Relaxed structures from a DFT study of interstitial H in amorphous In-Ga-Zn oxide (In:Ga:Zn = 4:2:3)

They can include metastable forms and reference structures, such as a clean host or a free molecule. Learned potentials proposed many of the starting structures, and made any amorphous part.

A periodic cell (Ga16HIn32O96Zn24, charge +1), relaxed in r2SCAN:
169
Lattice="13.0345 0 0 0 13.0345 0 0 0 13.0345" pbc="T T T"
In 12.567 6.406 0.151
O 10.788 7.678 0.31
In 8.164 4.16 0.378
O 12.848 4.343 0.559
O 5.734 0.294 0.745
O 7.676 8.475 0.758
O 12.863 1.354 0.898
In 3.269 5.549 0.936
Zn 9.086 7.034 0.929
O 8.119 11.483 0.881
O 6.289 3.348 0.982
Zn 1.713 8.554 1.366
In 11.969 12.513 1.37
O 8.376 1.327 1.508
O 4.832 9.942 1.457
O 3.004 0.883 1.586
Ga 6.592 1.625 1.622
Zn 11.406 9.042 1.563
O 12.459 10.575 1.747
In 6.14 11.506 1.698
O 13.01 7.642 1.818
Ga 1.28 1.15 2.018
O 8.813 5.348 2.085
O 10.911 3.318 2.225
H 10.324 4.105 2.24
O 2.957 7.23 2.166
O 2.08 10.169 2.256
O 3.452 4.191 2.45
Zn 12.79 3.787 2.624
Zn 5.276 3.859 2.608
Zn 9.171 11.352 2.642
Zn 7.781 8.992 2.655
O 9.826 9.423 2.717
In 9.721 1.693 3.026
O 10.476 12.746 2.997
O 0.483 12.783 2.977
O 5.712 1.883 3.242
O 1.08 2.507 3.229
Zn 3.718 10.352 3.22
Ga 0.74 10.928 3.241
Zn 4.081 0.723 3.271
O 7.387 10.8 3.317
O 4.875 11.974 3.425
Ga 7.822 5.63 3.624
O 7.417 7.471 3.716
In 0.113 6.976 3.773
Ga 3.307 7.554 3.929
O 6.264 4.732 4.005
O 0.522 4.986 3.998
In 2.501 3.982 4.244
O 8.507 2.915 4.303
O 4.417 8.908 4.447
In 10.697 9.339 4.631
O 12.66 10.075 4.554
O 11.365 7.343 4.678
O 2.163 11.011 4.74
Zn 6.15 11.183 4.738
O 2.979 0.941 4.848
Zn 0.987 1.252 4.803
O 10.942 1.815 4.783
O 1.617 7.916 4.754
O 3.377 5.976 4.918
In 6.484 2.578 5.095
O 8.529 5.761 5.339
O 9.883 11.151 5.306
In 11.173 12.803 5.287
Ga 9.958 3.243 5.431
O 4.266 3.338 5.389
O 11.072 4.7 5.457
Ga 7.57 7.843 5.534
Zn 3.311 12.212 5.639
Ga 10.234 6.41 5.811
O 1.432 3.058 5.89
In 5.148 5.293 5.864
In 1.237 9.617 5.932
O 6.995 9.655 5.906
O 0.049 0.086 5.964
O 9.343 8.304 6.04
O 6.952 0.844 6.213
In 12.982 4.446 6.251
O 4.99 11.39 6.324
O 6.103 7.146 6.478
In 4.988 9.121 6.53
Zn 2.461 6.716 6.622
In 3.181 2.097 6.774
O 6.523 3.875 6.773
In 8.593 10.659 6.835
O 2.918 8.662 7.032
O 10.339 0.143 7.229
O 9.297 3.203 7.166
Zn 8.143 5.035 7.211
O 0.735 6.104 7.204
O 2.936 0.013 7.459
In 8.518 1.138 7.632
O 3.913 5.685 7.62
O 9.806 6.189 7.624
O 0.447 10.507 7.64
In 0.999 12.485 7.709
In 5.642 12.875 7.672
O 4.894 1.863 8.091
O 12.215 3.801 8.15
O 7.777 12.141 8.185
Ga 9.878 7.916 8.399
O 9.213 9.673 8.499
Ga 6.105 3.343 8.578
Ga 10.483 3.582 8.602
O 11.707 8.025 8.635
O 2.365 2.759 8.672
O 5.152 9.139 8.721
Ga 11.23 0.372 8.839
O 7.063 5.153 8.845
Zn 2.928 4.664 8.981
O 0.004 0.677 9.092
In 5.301 6.332 9.126
In 3.049 8.866 9.115
Zn 12.884 9.498 9.137
O 7.315 2.024 9.17
Zn 0.503 2.874 9.233
In 0.005 6.438 9.208
O 10.234 1.826 9.333
O 5.159 12.429 9.662
Zn 3.746 1.888 9.778
O 4.791 4.149 9.784
O 1.202 8.119 9.759
O 2.386 10.713 9.926
O 10.769 11.998 9.886
O 9.674 4.273 10.044
O 1.253 4.869 9.951
In 8.8 11.25 9.952
O 3.61 7.041 10.083
O 9.376 7.491 10.144
Ga 6.097 9.147 10.3
Ga 3.545 12.01 10.414
In 8.289 5.762 10.47
O 6.615 7.322 10.479
Zn 6.391 0.551 10.654
In 8.751 2.413 10.771
O 2.649 0.592 10.888
O 12.395 9.826 11.018
O 7.248 10.362 10.968
Zn 0.685 0.624 11.096
O 8.198 0.317 11.19
O 12.161 6.579 11.178
In 10.907 8.305 11.237
O 0.093 2.53 11.261
O 5.022 1.765 11.38
Zn 2.232 7.434 11.369
O 7.292 3.817 11.482
Zn 1.166 10.445 11.611
Ga 11.423 11.453 11.562
O 9.919 10.2 11.708
In 5.22 3.843 11.921
In 1.344 4.16 11.903
O 5.057 8.911 11.85
O 0.164 12.079 12.017
O 3.883 11.66 12.227
O 9.708 2.916 12.622
O 3.199 3.709 12.627
O 8.123 6.097 12.56
In 6.284 7.348 12.637
O 2.28 9.119 12.56
O 1.66 6.188 12.724
Zn 8.243 9.999 12.67
In 3.875 0.692 12.788
O 10.71 12.771 12.783
In 11.69 2.678 12.88
Ga 3.958 9.943 12.903
Zn 8.81 0.043 13.021
O 5.101 5.739 13.01

A periodic cell (Ga16HIn32O96Zn24, charge +1), relaxed in HSE06:
169
Lattice="13.0345 0 0 0 13.0345 0 0 0 13.0345" pbc="T T T"
In 12.596 6.408 0.167
O 10.812 7.658 0.322
In 8.163 4.155 0.372
O 12.855 4.354 0.554
O 7.689 8.461 0.733
O 5.715 0.304 0.791
O 12.814 1.355 0.91
In 3.292 5.559 0.942
Zn 9.094 7.017 0.906
O 8.09 11.476 0.871
O 6.298 3.354 0.996
Zn 1.74 8.546 1.376
In 11.939 12.517 1.404
O 8.374 1.336 1.523
O 4.827 9.964 1.453
O 2.977 0.893 1.557
Ga 6.594 1.636 1.638
Zn 11.418 9.038 1.574
In 6.133 11.511 1.706
O 13.027 7.631 1.832
O 12.448 10.588 1.757
Ga 1.257 1.156 2
O 8.797 5.335 2.073
O 10.897 3.347 2.25
O 2.989 7.231 2.177
H 10.309 4.127 2.254
O 2.069 10.16 2.275
O 3.449 4.219 2.466
Zn 12.779 3.794 2.644
Zn 5.267 3.851 2.623
Zn 7.788 8.992 2.628
Zn 9.156 11.36 2.625
O 9.83 9.439 2.711
In 9.712 1.719 3.032
O 0.481 12.784 2.961
O 10.446 12.769 3.012
Zn 4.071 0.725 3.249
O 1.078 2.511 3.213
Zn 3.711 10.355 3.217
Ga 0.73 10.929 3.24
O 5.712 1.889 3.257
O 7.379 10.797 3.309
O 4.868 11.977 3.425
Ga 7.808 5.625 3.61
O 7.399 7.461 3.678
In 0.115 6.985 3.789
Ga 3.311 7.551 3.944
O 6.257 4.731 4.016
O 0.52 5 4.004
In 2.491 3.992 4.248
O 8.496 2.912 4.317
O 4.399 8.919 4.462
O 12.677 10.03 4.538
In 10.705 9.351 4.611
O 11.371 7.353 4.677
Zn 6.13 11.177 4.73
O 2.98 0.948 4.838
Zn 0.992 1.247 4.786
O 10.915 1.835 4.786
O 1.621 7.903 4.773
O 2.146 11.027 4.751
O 3.379 5.978 4.933
In 6.483 2.588 5.103
O 8.539 5.735 5.308
O 9.919 11.152 5.341
In 11.132 12.844 5.304
O 4.249 3.349 5.401
Ga 9.943 3.269 5.438
O 11.075 4.713 5.492
Ga 7.54 7.86 5.483
Zn 3.308 12.222 5.644
Ga 10.212 6.433 5.783
O 0.016 0.089 5.934
O 1.423 3.064 5.881
In 5.14 5.294 5.871
O 9.308 8.325 5.936
In 1.248 9.62 5.922
O 6.971 9.664 5.896
O 6.957 0.865 6.231
In 12.977 4.441 6.272
O 4.988 11.409 6.334
O 6.095 7.154 6.43
In 4.985 9.121 6.537
Zn 2.465 6.719 6.631
In 3.171 2.09 6.761
O 6.509 3.882 6.774
In 8.593 10.61 6.806
O 2.924 8.665 7.037
O 10.339 0.187 7.246
O 9.294 3.203 7.174
Zn 8.128 5.05 7.202
O 0.762 6.064 7.24
O 2.878 0.029 7.442
In 8.514 1.136 7.637
O 3.927 5.69 7.642
O 9.763 6.236 7.59
O 0.469 10.506 7.632
In 0.953 12.497 7.669
In 5.671 12.872 7.667
O 4.888 1.853 8.076
O 12.208 3.78 8.156
O 7.809 12.105 8.157
Ga 9.907 7.886 8.444
O 9.237 9.628 8.457
Ga 6.102 3.329 8.569
Ga 10.479 3.56 8.606
O 11.733 7.99 8.642
O 2.359 2.742 8.663
O 5.152 9.19 8.715
Ga 11.211 0.374 8.865
O 7.056 5.146 8.852
Zn 2.922 4.625 8.95
O 13.021 0.658 9.085
In 3.066 8.873 9.108
Zn 12.896 9.481 9.123
O 7.317 2.021 9.16
Zn 0.501 2.876 9.247
In 5.285 6.276 9.182
In 0.046 6.442 9.231
O 10.236 1.83 9.367
O 5.158 12.462 9.644
Zn 3.744 1.854 9.763
O 4.793 4.134 9.79
O 1.23 8.119 9.755
O 2.42 10.692 9.945
In 8.826 11.17 9.902
O 10.745 11.993 9.895
O 9.66 4.275 10.028
O 1.274 4.867 9.967
O 3.651 7.098 10.11
O 9.409 7.465 10.175
Ga 6.093 9.133 10.288
Ga 3.563 12.003 10.409
In 8.289 5.756 10.464
O 6.618 7.315 10.468
Zn 6.389 0.571 10.655
In 8.746 2.425 10.78
O 2.658 0.571 10.891
O 7.267 10.347 10.922
O 12.394 9.812 11.006
Zn 0.693 0.615 11.078
O 8.18 0.387 11.23
O 12.205 6.588 11.198
O 0.118 2.537 11.28
In 10.934 8.286 11.264
O 5.003 1.765 11.398
Zn 2.248 7.444 11.38
O 7.283 3.805 11.493
Zn 1.168 10.44 11.597
Ga 11.418 11.432 11.564
O 9.922 10.162 11.683
In 5.218 3.831 11.934
In 1.362 4.171 11.914
O 5.105 8.919 11.869
O 0.154 12.071 11.983
O 3.927 11.657 12.213
O 8.123 6.079 12.544
O 9.731 2.948 12.619
O 3.207 3.742 12.636
In 6.302 7.335 12.624
O 2.299 9.129 12.568
Zn 8.237 10.006 12.647
O 1.681 6.193 12.738
In 3.883 0.667 12.79
O 10.693 12.688 12.817
In 11.705 2.711 12.876
Ga 3.978 9.943 12.893
Zn 8.803 0.042 13.028
O 5.11 5.743 12.999

A periodic cell (Ga16HIn32O96Zn24, charge -1), relaxed in r2SCAN:
169
Lattice="13.0345 0 0 0 13.0345 0 0 0 13.0345" pbc="T T T"
Zn 8.846 0.109 0.002
In 11.723 2.545 0.022
In 12.531 6.315 0.086
O 12.83 4.304 0.297
O 10.756 7.502 0.287
In 8.276 4.046 0.418
O 0.248 1.166 0.577
O 5.748 0.297 0.805
In 3.18 5.529 0.913
O 7.649 8.433 0.872
O 8.076 11.548 0.855
O 6.274 3.414 1.009
Zn 9.05 6.968 0.951
Zn 1.677 8.502 1.224
In 12.038 12.482 1.223
Zn 11.295 9.095 1.308
O 8.388 1.57 1.37
O 4.696 10.018 1.461
Ga 6.587 1.675 1.619
O 3.073 0.83 1.684
O 12.98 7.615 1.733
O 12.42 10.531 1.75
In 6.127 11.464 1.7
Ga 1.334 1.139 2.058
O 11.219 2.685 2.09
O 8.717 5.367 2.072
O 2.868 7.197 2.197
O 2.008 9.989 2.371
O 3.549 4.263 2.499
O 9.817 9.309 2.633
Zn 9.142 11.236 2.619
O 10.417 12.626 2.624
Zn 5.382 3.987 2.679
Zn 7.809 8.822 2.812
O 0.43 12.773 2.926
In 9.778 1.526 2.978
Zn 3.673 10.408 3.232
Ga 0.684 10.931 3.165
Zn 4.174 0.734 3.332
O 5.755 1.94 3.256
O 1.145 2.434 3.321
Zn 12.491 3.478 3.26
O 7.356 10.658 3.292
O 4.933 11.969 3.46
In 0.191 6.903 3.64
Ga 8.017 5.652 3.733
Ga 3.307 7.621 3.921
O 6.446 4.744 4.126
O 0.567 4.961 4.08
O 7.675 7.427 4.101
O 8.585 2.655 4.298
In 2.539 4.024 4.263
O 4.426 8.965 4.462
In 10.787 9.309 4.477
O 12.577 10.415 4.63
H 10.778 1.073 4.679
O 2.192 11.08 4.712
Zn 6.175 11.081 4.749
O 11.561 7.328 4.76
O 1.583 7.922 4.775
O 3.107 0.945 4.935
Zn 1.113 1.269 4.931
O 3.435 6.049 4.933
O 11.553 3.411 5.002
In 6.495 2.623 5.119
O 9.253 5.394 5.13
O 9.844 11.157 5.063
Ga 9.798 3.617 5.286
In 11.418 12.519 5.297
O 4.334 3.395 5.42
Zn 3.356 12.202 5.684
O 1.555 3.083 5.929
In 5.172 5.354 5.942
Ga 7.718 7.913 5.94
In 1.263 9.668 5.861
O 9.598 8.479 5.982
O 0.166 0.136 6.109
Ga 10.377 6.678 6.103
O 7.112 9.711 6.088
O 6.915 0.914 6.242
In 12.918 4.335 6.309
O 5.033 11.393 6.332
O 6.039 7.225 6.509
Zn 2.496 6.811 6.591
In 5.03 9.158 6.601
In 3.23 2.116 6.824
O 6.561 3.921 6.828
In 8.77 10.894 6.798
O 9.298 3.268 7.05
O 2.937 8.731 7.026
O 11.224 5.454 7.244
O 10.275 12.861 7.209
O 1.027 5.796 7.338
O 8.708 6.814 7.407
Zn 8.114 4.976 7.453
O 0.352 10.484 7.518
O 3.005 13.027 7.527
In 8.557 1.223 7.562
O 3.878 5.652 7.681
In 5.608 12.914 7.696
In 1.102 12.367 7.856
O 12.363 3.323 8.119
O 7.703 12.273 8.132
O 4.863 1.909 8.17
O 11.459 8.002 8.334
Ga 10.621 3.689 8.366
Zn 2.37 4.704 8.537
Ga 9.608 8.114 8.487
O 9.08 9.867 8.536
O 2.27 2.753 8.719
Ga 6.065 3.347 8.656
Ga 11.136 0.227 8.827
O 5.1 9.401 8.802
Zn 12.7 9.411 8.921
O 6.904 5.09 9.004
In 12.758 6.409 8.978
O 10.156 1.777 9.106
In 2.987 8.988 9.125
O 12.932 0.372 9.178
O 7.313 2.038 9.17
Zn 0.443 2.323 9.264
In 5.068 6.144 9.371
O 1.091 8.096 9.441
O 9.591 4.357 9.705
O 5.184 12.479 9.706
O 2.283 10.894 9.797
Zn 3.692 2.145 9.929
O 4.722 4.041 9.932
In 8.503 11.509 9.927
O 10.528 11.976 9.99
O 1.259 5.2 10.052
O 3.612 7.31 10.194
O 9.343 7.53 10.215
Ga 6.077 9.128 10.331
Ga 3.52 12.115 10.393
In 8.229 5.763 10.51
O 6.53 7.288 10.498
Zn 6.365 0.733 10.636
In 8.85 2.477 10.661
O 12.277 9.863 10.749
O 2.621 0.664 10.971
Zn 1.882 7.007 10.964
O 7.44 10.17 11.018
O 12.192 6.709 11.065
O 8.159 0.334 11.178
O 0.085 2.428 11.211
In 10.892 8.328 11.309
O 5.003 1.792 11.489
O 7.345 3.746 11.523
Zn 1.061 10.345 11.467
Zn 0.733 0.605 11.596
Ga 11.351 11.452 11.571
In 1.293 4.078 11.815
In 5.255 3.846 12.048
O 5.171 9.008 11.958
O 0.083 11.908 12.109
O 3.875 11.678 12.18
O 9.845 3.065 12.424
O 10.243 10.098 12.379
O 2.224 9.203 12.495
O 3.147 3.713 12.641
O 8.068 6.048 12.574
O 1.625 6.236 12.711
In 6.273 7.347 12.681
O 10.761 13.016 12.676
Zn 8.315 9.968 12.782
In 3.887 0.666 12.856
Ga 3.887 9.956 12.867
O 5.032 5.774 13.008

A periodic cell (Ga16HIn32O96Zn24, charge -1), relaxed in HSE06:
169
Lattice="13.0345 0 0 0 13.0345 0 0 0 13.0345" pbc="T T T"
In 11.722 2.604 0.033
In 12.58 6.348 0.114
O 12.83 4.333 0.273
O 10.797 7.501 0.313
In 8.251 4.076 0.393
O 0.192 1.177 0.584
O 5.75 0.284 0.83
In 3.222 5.54 0.909
Zn 9.08 6.952 0.941
O 7.672 8.408 0.873
O 8.095 11.525 0.882
O 6.284 3.408 1.009
Zn 1.733 8.487 1.254
Zn 11.225 9.177 1.26
In 12.009 12.516 1.293
O 8.361 1.504 1.381
O 4.733 10.029 1.456
O 3.07 0.851 1.639
Ga 6.572 1.677 1.625
O 12.4 10.565 1.733
In 6.146 11.465 1.724
O 0.023 7.579 1.766
Ga 1.335 1.142 2.022
O 11.207 2.716 2.095
O 8.686 5.363 2.063
O 3.008 7.224 2.172
O 2.033 10.02 2.341
O 3.535 4.271 2.497
Zn 9.162 11.281 2.646
Zn 5.369 3.982 2.677
O 9.825 9.363 2.665
Zn 7.83 8.848 2.812
O 10.451 12.7 2.811
In 9.721 1.616 2.946
O 0.47 12.759 2.9
Ga 0.681 10.899 3.147
Zn 3.682 10.401 3.23
Zn 4.161 0.724 3.303
O 5.745 1.944 3.259
O 1.137 2.445 3.271
Zn 12.493 3.499 3.275
O 7.373 10.687 3.317
O 4.936 11.968 3.463
Ga 7.992 5.652 3.728
In 0.181 6.92 3.684
Ga 3.356 7.594 3.921
O 6.415 4.763 4.125
O 0.578 4.974 4.095
O 7.689 7.436 4.09
O 8.536 2.75 4.257
In 2.529 4.018 4.256
O 4.437 8.965 4.48
In 10.815 9.29 4.493
O 12.693 10.132 4.539
O 11.515 7.272 4.74
O 2.198 11.075 4.726
H 10.444 1.274 4.828
O 1.639 7.863 4.787
Zn 6.16 11.077 4.758
O 3.092 0.939 4.904
Zn 1.113 1.24 4.853
O 3.46 6.023 4.926
O 11.53 3.451 5.002
In 6.472 2.631 5.117
O 9.903 11.132 5.135
O 9.199 5.398 5.151
Ga 9.773 3.631 5.293
In 11.173 12.741 5.263
O 4.314 3.383 5.426
Zn 3.359 12.206 5.687
In 1.309 9.629 5.841
O 0.011 0.135 5.931
O 1.529 3.056 5.902
In 5.166 5.346 5.942
Ga 7.727 7.913 5.928
O 9.605 8.47 5.983
Ga 10.358 6.657 6.096
O 7.117 9.71 6.099
O 6.938 0.943 6.247
In 12.912 4.32 6.324
O 5.035 11.408 6.356
O 6.053 7.215 6.487
Zn 2.497 6.785 6.577
In 5.044 9.141 6.609
In 3.197 2.101 6.808
O 6.538 3.919 6.826
In 8.765 10.872 6.816
O 2.966 8.704 7.033
O 9.283 3.277 7.056
O 11.197 5.436 7.237
O 10.22 12.902 7.248
O 1.019 5.779 7.348
Zn 8.084 4.998 7.427
O 8.711 6.831 7.42
O 2.856 0.017 7.471
O 0.409 10.465 7.499
In 8.546 1.248 7.586
O 3.892 5.648 7.685
In 0.944 12.422 7.66
In 5.648 12.92 7.685
O 4.845 1.883 8.135
O 12.339 3.322 8.123
O 7.703 12.261 8.134
Ga 10.607 3.745 8.356
O 11.495 7.989 8.354
Zn 2.382 4.7 8.547
Ga 9.646 8.116 8.484
O 9.122 9.871 8.541
Ga 6.045 3.336 8.64
O 2.267 2.753 8.711
O 5.134 9.371 8.8
Ga 11.088 0.247 8.87
Zn 12.741 9.42 8.924
O 6.908 5.081 9.002
In 12.811 6.433 9.011
O 12.892 0.393 9.082
O 10.12 1.794 9.133
In 3.021 8.966 9.12
O 7.291 2.039 9.171
Zn 0.433 2.328 9.265
In 5.083 6.125 9.371
O 1.123 8.091 9.453
O 9.6 4.363 9.734
O 5.153 12.5 9.67
Zn 3.682 2.102 9.91
O 4.729 4.023 9.915
O 2.342 10.802 9.871
In 8.509 11.507 9.923
O 10.52 11.987 10.038
O 1.281 5.208 10.065
O 3.647 7.297 10.186
O 9.374 7.533 10.21
Ga 6.096 9.107 10.336
Ga 3.517 12.084 10.393
In 8.242 5.784 10.482
O 6.546 7.271 10.5
Zn 6.351 0.733 10.616
In 8.832 2.497 10.666
O 12.277 9.845 10.756
O 2.63 0.631 10.987
Zn 1.928 7.016 10.987
O 7.46 10.162 11.007
O 12.226 6.707 11.092
O 8.142 0.329 11.166
O 0.108 2.436 11.222
In 10.92 8.303 11.315
O 4.995 1.784 11.495
O 7.331 3.742 11.525
Zn 1.085 10.339 11.475
Zn 0.742 0.613 11.627
Ga 11.365 11.424 11.605
In 1.302 4.097 11.821
In 5.245 3.832 12.034
O 5.207 8.986 11.968
O 0.093 11.911 12.079
O 3.937 11.659 12.169
O 10.267 10.049 12.412
O 9.816 3.025 12.456
O 8.104 6.049 12.543
O 2.255 9.194 12.514
O 3.157 3.751 12.624
O 1.659 6.232 12.725
In 6.3 7.329 12.681
O 10.732 12.92 12.749
In 3.916 0.619 12.844
Zn 8.32 9.957 12.783
Ga 3.918 9.942 12.867
Zn 8.813 0.09 13.014
O 5.073 5.756 13.003

A periodic cell (Ga16In32O96Zn24), relaxed in r2SCAN:
168
Lattice="13.0345 0 0 0 13.0345 0 0 0 13.0345" pbc="T T T"
In 12.547 6.364 0.086
O 12.831 4.345 0.276
O 10.77 7.556 0.286
In 8.264 4.094 0.367
O 0.263 1.202 0.583
O 5.796 0.272 0.774
In 3.208 5.56 0.915
Zn 9.074 6.99 0.94
O 7.677 8.463 0.884
O 6.278 3.426 0.99
O 8.198 11.591 0.992
Zn 1.697 8.523 1.219
O 8.373 1.569 1.334
Zn 11.276 9.189 1.272
In 12.068 12.567 1.321
O 4.745 10.036 1.451
Ga 6.57 1.686 1.587
O 3.13 0.867 1.657
O 12.99 7.669 1.728
In 6.182 11.475 1.736
O 12.377 10.619 1.837
Ga 1.4 1.193 2.023
O 8.716 5.373 2.041
O 11.248 2.73 2.051
O 2.844 7.205 2.223
O 2.028 10.039 2.337
O 3.567 4.299 2.506
O 9.832 9.407 2.636
Zn 5.396 3.998 2.669
Zn 7.851 8.869 2.82
Zn 9.204 11.346 2.832
In 9.731 1.687 2.881
O 0.514 12.825 2.944
O 10.57 12.825 3.114
O 5.776 1.943 3.242
Zn 3.704 10.399 3.199
Ga 0.736 10.965 3.197
Zn 4.192 0.743 3.325
O 1.182 2.49 3.272
Zn 12.506 3.479 3.263
O 7.373 10.692 3.353
O 4.931 11.973 3.465
In 0.218 6.9 3.607
Ga 8.024 5.665 3.705
Ga 3.307 7.625 3.941
O 6.476 4.729 4.119
O 0.52 4.957 4.125
O 7.727 7.444 4.095
In 2.542 4.041 4.259
O 8.636 2.56 4.383
O 4.419 8.978 4.467
In 10.806 9.254 4.46
O 12.565 10.424 4.638
O 11.554 7.294 4.692
O 2.156 11.083 4.725
O 1.575 7.927 4.778
Zn 6.169 11.102 4.775
O 3.101 0.943 4.906
Zn 1.119 1.277 4.858
O 3.426 6.05 4.943
O 11.555 3.169 5.001
O 9.8 11.108 5.035
In 6.484 2.615 5.119
O 9.295 5.364 5.051
In 11.45 12.364 5.2
Ga 9.838 3.611 5.315
O 4.335 3.392 5.408
Zn 3.37 12.202 5.653
O 1.553 3.065 5.905
In 5.172 5.349 5.94
Ga 7.733 7.903 5.942
In 1.277 9.649 5.888
O 0.06 0.202 6.005
Ga 10.381 6.649 6.044
O 9.637 8.465 5.998
O 7.125 9.696 6.115
O 6.903 0.898 6.233
In 12.912 4.29 6.298
O 5.027 11.392 6.342
O 6.045 7.217 6.485
Zn 2.493 6.799 6.613
In 5.043 9.149 6.605
In 3.224 2.112 6.81
O 6.554 3.913 6.824
In 8.759 10.9 6.8
O 2.947 8.726 7.036
O 9.278 3.285 7.057
O 11.196 5.38 7.123
O 10.294 12.901 7.1
O 1.024 5.772 7.344
O 8.718 6.798 7.377
O 2.955 0 7.482
In 8.547 1.239 7.541
Zn 8.104 4.972 7.45
O 0.316 10.513 7.491
O 3.889 5.661 7.681
In 1.04 12.415 7.747
In 5.62 12.915 7.696
O 7.732 12.28 8.138
O 4.855 1.902 8.157
O 12.37 3.357 8.152
O 11.523 7.967 8.287
Ga 10.62 3.708 8.354
Ga 9.67 8.118 8.424
Zn 2.393 4.7 8.546
O 9.173 9.889 8.526
O 2.271 2.755 8.709
Ga 6.053 3.35 8.651
Ga 11.124 0.242 8.767
O 5.139 9.414 8.802
Zn 12.721 9.419 8.916
O 6.903 5.096 8.997
In 12.83 6.427 9.009
O 12.917 0.398 9.105
O 10.136 1.779 9.07
In 3.027 9.003 9.136
O 7.303 2.04 9.162
Zn 0.45 2.327 9.267
In 5.085 6.16 9.367
O 1.123 8.124 9.456
O 9.6 4.372 9.7
O 5.183 12.484 9.695
O 2.294 10.882 9.805
Zn 3.693 2.144 9.919
O 4.714 4.049 9.916
In 8.543 11.509 9.932
O 10.549 12.052 10.023
O 1.31 5.231 10.069
O 3.647 7.328 10.205
O 9.383 7.551 10.158
Ga 6.119 9.153 10.336
Ga 3.515 12.117 10.377
In 8.248 5.806 10.474
O 6.559 7.31 10.487
Zn 6.371 0.739 10.618
In 8.843 2.498 10.639
O 12.28 9.892 10.736
O 2.635 0.673 10.965
Zn 1.929 7.052 10.999
O 12.206 6.739 11.068
O 7.488 10.188 11.054
O 8.165 0.341 11.174
O 0.106 2.438 11.216
In 10.896 8.355 11.295
O 5.02 1.807 11.479
O 7.341 3.777 11.497
Zn 1.078 10.362 11.452
Zn 0.768 0.622 11.624
Ga 11.381 11.485 11.596
In 1.311 4.11 11.822
In 5.25 3.868 12.032
O 5.201 9.028 11.953
O 0.101 11.931 12.121
O 3.888 11.681 12.162
O 9.835 3.055 12.416
O 10.28 10.131 12.403
O 8.104 6.091 12.542
O 2.247 9.215 12.489
O 3.162 3.748 12.647
O 1.643 6.27 12.729
In 6.303 7.375 12.676
In 3.93 0.651 12.833
Zn 8.36 10.024 12.847
O 10.763 13.018 12.809
Ga 3.914 9.97 12.862
Zn 8.822 0.114 13.007
In 11.74 2.587 13.009
O 5.063 5.799 13.014
